Relaxed crystal structures

BaMo4O8(PO4)2 (I-42m), relaxed in r2SCAN+U:
{"group": "I-42m", "cell": {"a": 7.483, "c": 11.234}, "sites": [["Ba", "2a", 0, 0, 0], ["Mo", "8i", 0.1221, 0.1221, 0.3695], ["P", "4c", 0, 0.5, 0], ["O", "8i", 0.1286, 0.1286, 0.5863], ["O", "8i", 0.1414, 0.1414, 0.2205], ["O", "16j", 0.1144, 0.3747, 0.922]]}

MoO3 (Pbcn), relaxed in PBEsol:
{"group": "Pbcn", "cell": {"a": 7.256, "b": 7.863, "c": 7.65}, "sites": [["Mo", "8d", 0.248, 0.2129, 0.037], ["O", "8d", 0.001, 0.2233, 0.9683], ["O", "8d", 0.2166, 0.2414, 0.2616], ["O", "8d", 0.2201, 0.4956, 0.018]]}

BaMo2(PO4)3 (R-3c), relaxed in r2SCAN+U:
{"group": "R-3c", "cell": {"a": 8.637, "c": 23.912}, "sites": [["Ba", "6b", 0, 0, 0], ["Mo", "12c", 0, 0, 0.1507], ["P", "18e", 0.2872, 0, 0.25], ["O", "36f", 0.0248, 0.1946, 0.9057], ["O", "36f", 0.0473, 0.2168, 0.1979]]}

BaMo2(PO4)3 (Cc), relaxed in r2SCAN+U:
{"group": "Cc", "cell": {"a": 14.839, "b": 8.585, "c": 9.441, "beta": 121.91}, "sites": [["Ba", "4a", 0, 0.2431, 0], ["Mo", "4a", 0.1423, 0.2486, 0.4592], ["Mo", "4a", 0.3421, 0.251, 0.0529], ["P", "4a", 0.0997, 0.3997, 0.7537], ["P", "4a", 0.2416, 0.0374, 0.2572], ["P", "4a", 0.3889, 0.3896, 0.7593], ["O", "4a", 0.1027, 0.379, 0.5924], ["O", "4a", 0.1135, 0.4239, 0.2856], ["O", "4a", 0.1599, 0.0493, 0.597], ["O", "4a", 0.1709, 0.129, 0.3051], ["O", "4a", 0.1822, 0.3084, 0.9043], ["O", "4a", 0.2946, 0.3098, 0.6067], ["O", "4a", 0.3048, 0.1571, 0.2246], ["O", "4a", 0.3213, 0.0623, 0.9013], ["O", "4a", 0.3835, 0.3897, 0.9149], ["O", "4a", 0.3999, 0.441, 0.2226], ["O", "4a", 0.4879, 0.2983, 0.7888], ["O", "4a", 0.4923, 0.153, 0.2217]]}

BaMo2O3(PO4)(P2O7) (Cc), relaxed in r2SCAN+U:
{"group": "Cc", "cell": {"a": 13.123, "b": 9.698, "c": 8.673, "beta": 99.54}, "sites": [["Ba", "4a", -0.0013, 0.0434, -0.0025], ["Mo", "4a", 0.1529, 0.3326, 0.3436], ["Mo", "4a", 0.348, 0.1506, 0.1687], ["P", "4a", 0.0087, 0.4313, 0.0031], ["P", "4a", 0.2207, 0.1146, 0.8079], ["P", "4a", 0.2842, 0.3926, 0.6966], ["O", "4a", 0.0552, 0.3327, 0.1376], ["O", "4a", 0.0812, 0.2284, 0.439], ["O", "4a", 0.0913, 0.4945, 0.9192], ["O", "4a", 0.1135, 0.0629, 0.7481], ["O", "4a", 0.2225, 0.2758, 0.7703], ["O", "4a", 0.2284, 0.4773, 0.2275], ["O", "4a", 0.2327, 0.2062, 0.2717], ["O", "4a", 0.2352, 0.1093, 0.9882], ["O", "4a", 0.2699, 0.3644, 0.5184], ["O", "4a", 0.3095, 0.0498, 0.7436], ["O", "4a", 0.3829, 0.3087, 0.1152], ["O", "4a", 0.3976, 0.394, 0.7585], ["O", "4a", 0.4402, 0.1632, 0.3872], ["O", "4a", 0.4511, 0.046, 0.0705]]}

BaMo3O10 (P21/c), relaxed in r2SCAN+U:
{"group": "P2_1/c", "cell": {"a": 7.069, "b": 7.571, "c": 15.139, "beta": 106.49}, "sites": [["Ba", "4e", 0.1776, 0.1283, 0.3165], ["Mo", "4e", 0.2818, 0.1356, 0.6002], ["Mo", "4e", 0.3286, 0.6459, 0.6346], ["Mo", "4e", 0.3484, 0.6277, 0.4147], ["O", "4e", 0.1075, 0.148, 0.6608], ["O", "4e", 0.1104, 0.6104, 0.6616], ["O", "4e", 0.1465, 0.1292, 0.4875], ["O", "4e", 0.1895, 0.6152, 0.3063], ["O", "4e", 0.1966, 0.6364, 0.4908], ["O", "4e", 0.3432, 0.6133, 0.1196], ["O", "4e", 0.367, 0.1205, 0.1146], ["O", "4e", 0.4317, 0.1129, 0.9291], ["O", "4e", 0.4336, 0.6391, 0.9154], ["O", "4e", 0.4956, 0.1347, 0.7579]]}

Ba2Mo3O10 (C2/m), relaxed in r2SCAN+U:
{"group": "C2/m", "cell": {"a": 18.464, "b": 6.118, "c": 7.851, "beta": 113.03}, "sites": [["Ba", "4i", 0.1088, 0, 0.7203], ["Ba", "4i", 0.2106, 0, 0.3123], ["Mo", "4g", 0, 0.2384, 0], ["Mo", "4i", 0.3161, 0, 0.9856], ["Mo", "4i", 0.4215, 0, 0.5423], ["O", "4e", 0.25, 0.25, 0], ["O", "4h", 0, 0.2992, 0.5], ["O", "4i", 0.024, 0, 0.1807], ["O", "4i", 0.2735, 0, 0.7375], ["O", "4i", 0.3681, 0, 0.2473], ["O", "4i", 0.473, 0, 0.8014], ["O", "8j", 0.1027, 0.2672, 0.0194], ["O", "8j", 0.1427, 0.2744, 0.4819]]}

Ba3MoO6 (P21/c), relaxed in r2SCAN+U:
{"group": "P2_1/c", "cell": {"a": 6.145, "b": 6.284, "c": 10.621, "beta": 124.54}, "sites": [["Ba", "2a", 0, 0, 0], ["Ba", "4e", 0.2596, 0.0394, 0.7482], ["Mo", "2d", 0.5, 0, 0.5], ["O", "4e", 0.2007, 0.0379, 0.2912], ["O", "4e", 0.291, 0.6757, 0.0419], ["O", "4e", 0.3897, 0.251, 0.0583]]}

BaMo4(PO4)6 (P1), relaxed in r2SCAN+U:
{"group": "P1", "cell": {"a": 8.369, "b": 8.381, "c": 9.244, "alpha": 90.26, "beta": 116.54, "gamma": 119.87}, "sites": [["Ba", "1a", 0, 0, 0], ["Mo", "1a", 0.291, 0.6292, 0.9517], ["Mo", "1a", 0.2944, 0.1343, 0.4457], ["Mo", "1a", 0.6869, 0.3302, 0.0484], ["Mo", "1a", 0.6961, 0.834, 0.554], ["P", "1a", 0.2035, 0.4479, 0.2506], ["P", "1a", 0.2087, 0.2347, 0.7539], ["P", "1a", 0.4876, 0.9462, 0.7495], ["P", "1a", 0.4917, 0.0176, 0.2463], ["P", "1a", 0.7746, 0.7327, 0.246], ["P", "1a", 0.7797, 0.519, 0.7543], ["O", "1a", 0.0154, 0.4641, 0.2031], ["O", "1a", 0.1561, 0.2523, 0.2857], ["O", "1a", 0.2111, 0.1999, 0.5939], ["O", "1a", 0.2473, 0.4477, 0.1055], ["O", "1a", 0.2711, 0.4412, 0.8023], ["O", "1a", 0.314, 0.827, 0.1038], ["O", "1a", 0.3318, 0.8039, 0.7962], ["O", "1a", 0.3526, 0.1951, 0.9014], ["O", "1a", 0.3628, 0.976, 0.5821], ["O", "1a", 0.3748, 0.0988, 0.2755], ["O", "1a", 0.4023, 0.6043, 0.4149], ["O", "1a", 0.601, 0.3655, 0.5861], ["O", "1a", 0.6101, 0.8723, 0.7198], ["O", "1a", 0.614, 0.7667, 0.105], ["O", "1a", 0.6226, 0.9944, 0.4106], ["O", "1a", 0.6445, 0.1585, 0.192], ["O", "1a", 0.6664, 0.1379, 0.8941], ["O", "1a", 0.7054, 0.5264, 0.1903], ["O", "1a", 0.7144, 0.4934, 0.8893], ["O", "1a", 0.7863, 0.7665, 0.4151], ["O", "1a", 0.8353, 0.7178, 0.7319], ["O", "1a", 0.9774, 0.5092, 0.8205], ["O", "1a", 0.9775, 0.09, 0.7153], ["O", "1a", 0.9962, 0.8778, 0.2719]]}
